Relaxed structures: Ag2CdP2S6

Sheets with different numbers of (001) layers were taken from layered Ag2CdP2S6, stacked as in the bulk. Each sheet stands free in vacuum, and its atoms and in-plane lattice relaxed.

Ag2CdP2S6 (C2/c), relaxed in rVV10 (our DFT code):
{"group": "C2/c", "cell": {"a": 6.493, "b": 11.232, "c": 13.545, "beta": 98.31}, "sites": [["Ag", "8f", 0.0432, 0.0839, 0.866], ["Cd", "4e", 0, 0.4215, 0.75], ["P", "8f", 0.0314, 0.2488, 0.3365], ["S", "8f", 0.0657, 0.4104, 0.1141], ["S", "8f", 0.1373, 0.1107, 0.1138], ["S", "8f", 0.1536, 0.2743, 0.6204]]}

Ag2CdP2S6 (C2/c), relaxed in r2SCAN+D3(BJ) (our DFT code):
{"group": "C2/c", "cell": {"a": 6.405, "b": 11.083, "c": 13.369, "beta": 98.39}, "sites": [["Ag", "8f", 0.0427, 0.0836, 0.8654], ["Cd", "4e", 0, 0.4213, 0.75], ["P", "8f", 0.031, 0.2488, 0.3358], ["S", "8f", 0.0678, 0.4102, 0.116], ["S", "8f", 0.137, 0.1105, 0.1152], ["S", "8f", 0.154, 0.2733, 0.6219]]}

A sheet of Ag2CdP2S6 (C2/c), 1 layer, relaxed in HSE06+D3 (VASP):
11
Lattice="6.401 -0.0043 0 -3.1968 5.5456 0 0 0 16.6497" pbc="T T F"
S 4.182 2.218 6.563
S 0.857 3.497 6.563
S -1.785 5.524 6.563
Ag 5.35 0.048 6.796
P -1.049 3.748 7.192
Cd 2.15 1.898 8.325
P -1.049 3.748 9.458
Ag 5.35 0.048 9.854
S 0.12 2.221 10.087
S 3.446 3.495 10.087
S -0.311 5.523 10.087

A sheet of Ag2CdP2S6 (C2/c), 1 layer, relaxed in rVV10 (our DFT code):
11
Lattice="6.4685 -0.0043 0 -3.2306 5.6041 0 0 0 16.6497" pbc="T T F"
S 4.212 2.231 6.518
S 0.883 3.527 6.518
S -1.806 5.6 6.517
Ag 5.406 0.049 6.836
P -1.06 3.787 7.16
Cd 2.173 1.918 8.325
P -1.06 3.787 9.489
Ag 5.406 0.049 9.814
S 0.135 2.234 10.132
S 3.466 3.526 10.132
S -0.311 5.599 10.132

A sheet of Ag2CdP2S6 (C2/c), 1 layer, relaxed in r2SCAN+D3(BJ) (our DFT code):
11
Lattice="6.3889 -0.0042 0 -3.1908 5.5351 0 0 0 16.6497" pbc="T T F"
S 4.167 2.199 6.56
S 0.872 3.492 6.56
S -1.791 5.527 6.56
Ag 5.34 0.048 6.868
P -1.047 3.741 7.186
Cd 2.146 1.894 8.325
P -1.047 3.741 9.464
Ag 5.34 0.048 9.782
S 0.126 2.202 10.09
S 3.423 3.49 10.09
S -0.301 5.526 10.09

A sheet of Ag2CdP2S6 (C2/c), 2 layers, relaxed in HSE06+D3 (VASP):
22
Lattice="6.3993 -0.0017 0 -3.1938 5.5505 0 0 0 23.3461" pbc="T T F"
S 1.321 0.025 6.518
S 4.109 2.269 6.537
S 0.777 3.562 6.512
Ag 5.267 0.099 6.83
P -1.126 3.807 7.149
Cd 2.069 1.966 8.261
P -1.097 3.825 9.41
S 2.827 0.062 10.002
Ag 5.3 0.137 9.984
S 0.087 2.312 10.042
S 3.397 3.566 10.053
S 5.244 0.313 13.294
S 2.155 1.569 13.304
S -0.585 3.819 13.344
Ag 3.342 3.742 13.362
P 3.339 0.056 13.936
Cd 0.173 1.915 15.085
P 3.368 0.074 16.197
Ag 3.374 3.78 16.516
S 1.465 0.318 16.834
S 4.532 1.61 16.809
S 0.921 3.856 16.828

A sheet of Ag2CdP2S6 (C2/c), 2 layers, relaxed in rVV10 (our DFT code):
22
Lattice="6.4758 -0.0005 0 -3.2308 5.6144 0 0 0 23.3461" pbc="T T F"
S 1.337 0.01 6.505
S 4.169 2.253 6.527
S 0.814 3.583 6.491
Ag 5.344 0.072 6.964
P -1.124 3.826 7.148
Cd 2.109 1.971 8.27
P -1.083 3.849 9.471
Ag 5.393 0.12 10.008
S 2.883 0.066 10.062
S 0.139 2.315 10.117
S 3.452 3.572 10.137
S 5.293 0.354 13.209
S 2.131 1.611 13.229
Ag 3.353 3.806 13.338
S -0.614 3.861 13.284
P 3.353 0.078 13.875
Cd 0.16 1.955 15.076
P 3.394 0.101 16.198
Ag 3.401 3.854 16.382
S 4.576 1.673 16.819
S 0.933 3.917 16.841
S 1.455 0.344 16.855

A sheet of Ag2CdP2S6 (C2/c), 2 layers, relaxed in r2SCAN+D3(BJ) (our DFT code):
22
Lattice="6.3942 -0.0003 0 -3.19 5.5415 0 0 0 23.3461" pbc="T T F"
S 1.297 0.008 6.609
S 4.122 2.219 6.625
S 0.797 3.554 6.582
Ag 5.267 0.072 7.108
P -1.116 3.779 7.228
Cd 2.08 1.952 8.314
P -1.064 3.8 9.499
S 2.861 0.063 10.063
Ag 5.332 0.117 10.094
S 0.138 2.282 10.12
S 3.415 3.529 10.153
S 5.22 0.347 13.193
S 2.103 1.594 13.226
S -0.62 3.812 13.283
Ag 3.303 3.758 13.252
P 3.305 0.076 13.847
Cd 0.161 1.923 15.032
P 3.357 0.096 16.118
Ag 3.369 3.803 16.238
S 4.514 1.656 16.721
S 0.944 3.868 16.737
S 1.444 0.322 16.764
